Relaxed structures: I4/mmm XeF2(101) on P21/c ZrO2(111)

3 cells of XeF2(101) on 1 of ZrO2(111), with [13-1] along [1-10]; the film is strained by +1.1% and −2.4% in the plane and +1.1% along its normal. The learned potential PET-MAD placed the film on the substrate, for up to three pairs of terminations. DFT then relaxed up to 6 Å on each side of the interface, with the rest of the substrate held and the rest of the film rigid, and the same atoms of each slab alone.

The interface (36 F, 56 O, 18 Xe and 28 Zr atoms), relaxed in r2SCAN+rVV10:
138
Lattice="7.3268 0 0 -3.1161 6.7692 0 0 0 56" pbc="T T F"
O 6.12 1.42 7.446
O 3.183 2.11 7.704
O -2.032 6.332 7.757
O 1.492 5.473 7.954
Zr 3.321 6.472 8.39
Zr 2.836 0.128 8.452
Zr 5.083 2.649 8.636
Zr 1.758 3.42 8.715
O 3.682 4.296 9.049
O -0.312 3.42 9.095
O 4.784 0.867 9.567
O 1.815 1.546 9.707
O -0.542 5.911 10.235
O 3.845 6.562 10.436
O 1.681 4.109 10.662
O 5.112 3.119 10.854
Zr -0.352 4.11 11.174
Zr 3.597 4.585 11.291
Zr 1.525 0.549 11.461
Zr 5.427 1.004 11.571
O -0.002 1.996 11.901
O 3.427 0.969 12.094
O -1.9 5.327 12.3
O 2.567 6.011 12.56
O 3.112 3.557 13.023
O 0.249 4.26 13.279
O 5.359 1.884 13.515
O 1.463 0.828 13.691
Zr 3.37 1.805 14.059
Zr -0.054 2.285 14.137
Zr 2.122 4.997 14.295
Zr -1.303 5.477 14.373
O 0.605 6.454 14.741
O 4.035 5.398 14.917
O 1.819 3.022 15.153
O -1.045 3.725 15.409
O -0.495 1.243 15.863
O 3.968 1.947 16.119
O -1.365 6.34 16.355
O 2.066 5.284 16.531
Zr 3.973 6.261 16.899
Zr 0.549 6.74 16.977
Zr 5.84 2.684 17.136
Zr 2.417 3.163 17.213
O 4.324 4.141 17.581
O 0.428 3.085 17.757
O 5.538 0.708 17.993
O 2.674 1.412 18.249
O 0.108 5.699 18.703
O -2.756 6.403 18.959
O 2.355 4.026 19.195
O 5.785 2.97 19.371
Zr 0.366 3.948 19.739
Zr 4.268 4.427 19.817
Zr 2.233 0.371 19.975
Zr 6.136 0.85 20.053
O 0.716 1.828 20.421
O 4.147 0.771 20.597
O -1.186 5.164 20.833
O 3.277 5.868 21.09
O 3.828 3.396 21.534
O 0.959 4.096 21.813
O 6.06 1.706 22.026
O 2.18 0.652 22.217
Zr 4.066 1.64 22.545
Zr 0.626 2.101 22.702
Zr 2.829 4.808 22.788
Zr -0.596 5.283 22.924
O 1.325 6.297 23.24
O 4.734 5.285 23.437
O 2.559 2.84 23.66
O -0.382 3.545 23.938
O 0.269 1.063 24.384
O 4.642 1.748 24.612
O 2.698 5.037 25.015
O -0.585 6.12 25.014
Zr -2.651 6.013 25.433
Zr 1.376 6.631 25.357
Zr 3.093 3.011 25.706
Zr -0.739 2.473 25.788
O 4.904 4.004 26.009
O 1.16 2.921 26.21
O 6.267 0.385 26.358
O 3.674 1.238 26.893
F -1.764 6.451 27.516
F -1.059 2.643 27.778
F 2.84 3.91 27.883
Xe 4.214 0.47 28.723
Xe 1.484 2.895 29.15
Xe -2.19 5.204 29.154
F 0.37 1.792 30.349
F 1.508 6.239 30.472
F 4.667 3.934 30.571
F 3.279 1.797 31.763
F -0.128 4.086 31.867
F 3.837 6.312 31.951
Xe 2.436 0.348 32.889
Xe -1.034 2.624 32.928
Xe 2.845 4.885 32.96
F 5.389 1.172 33.985
F 1.908 3.428 33.985
F -1.573 5.684 33.985
F 0.643 1.297 35.484
F 4.489 3.554 35.484
F 1.008 5.81 35.484
Xe 3.551 2.098 36.528
Xe 0.07 4.354 36.528
Xe 3.916 6.61 36.528
F 2.617 0.642 37.572
F -0.864 2.898 37.572
F 2.982 5.155 37.572
F 5.198 0.768 39.07
F 1.718 3.024 39.07
F -1.764 5.28 39.07
Xe 0.78 1.568 40.114
Xe 4.625 3.824 40.114
Xe 1.144 6.081 40.114
F 7.172 0.112 41.158
F 3.691 2.369 41.158
F 0.21 4.625 41.158
F 2.427 0.238 42.657
F -1.054 2.494 42.657
F 2.792 4.751 42.657
Xe 5.366 1.043 43.739
Xe 1.885 3.299 43.739
Xe -1.596 5.556 43.739
F 0.98 1.847 44.826
F 4.825 4.103 44.826
F 1.344 6.359 44.826
F 3.545 2.044 46.337
F 0.065 4.3 46.337
F 3.91 6.557 46.337
Xe 2.635 0.573 47.4
Xe -0.846 2.829 47.4
Xe 3 5.086 47.4
F 5.588 1.373 48.48
F 2.107 3.629 48.48
F -1.374 5.885 48.48

The strained slab of I4/mmm XeF2(101) alone (36 F and 18 Xe atoms), relaxed in r2SCAN+rVV10:
54
Lattice="7.3268 0 0 -3.1161 6.7692 0 0 0 33.6" pbc="T T F"
F 2.29 0.08 6.723
F 6.136 2.337 6.723
F 2.655 4.594 6.723
Xe 5.234 0.872 7.749
Xe 1.754 3.127 7.748
Xe -1.726 5.384 7.75
F 0.847 1.656 8.785
F 4.693 3.912 8.785
F 1.212 6.168 8.784
F 3.392 1.821 10.325
F -0.086 4.077 10.327
F 3.76 6.332 10.325
Xe 2.488 0.374 11.391
Xe -0.993 2.629 11.392
Xe 2.853 4.885 11.39
F 5.428 1.184 12.46
F 1.947 3.44 12.46
F -1.534 5.696 12.46
F 0.682 1.309 13.958
F 4.528 3.566 13.958
F 1.047 5.822 13.958
Xe 3.59 2.11 15.002
Xe 0.109 4.366 15.002
Xe 3.955 6.622 15.002
F 2.656 0.654 16.046
F -0.825 2.91 16.046
F 3.021 5.167 16.046
F 5.237 0.78 17.545
F 1.756 3.036 17.545
F -1.725 5.293 17.545
Xe 0.818 1.58 18.589
Xe 4.664 3.836 18.589
Xe 1.183 6.093 18.589
F 7.211 0.124 19.633
F 3.73 2.381 19.633
F 0.249 4.637 19.633
F 2.466 0.25 21.132
F -1.015 2.506 21.132
F 2.83 4.763 21.132
Xe 5.405 1.055 22.213
Xe 1.924 3.312 22.213
Xe -1.557 5.568 22.213
F 1.019 1.859 23.301
F 4.864 4.115 23.301
F 1.383 6.371 23.301
F 3.584 2.056 24.812
F 0.103 4.312 24.812
F 3.949 6.569 24.812
Xe 2.674 0.585 25.874
Xe -0.807 2.842 25.874
Xe 3.039 5.098 25.874
F 5.627 1.385 26.955
F 2.146 3.641 26.955
F -1.335 5.897 26.955
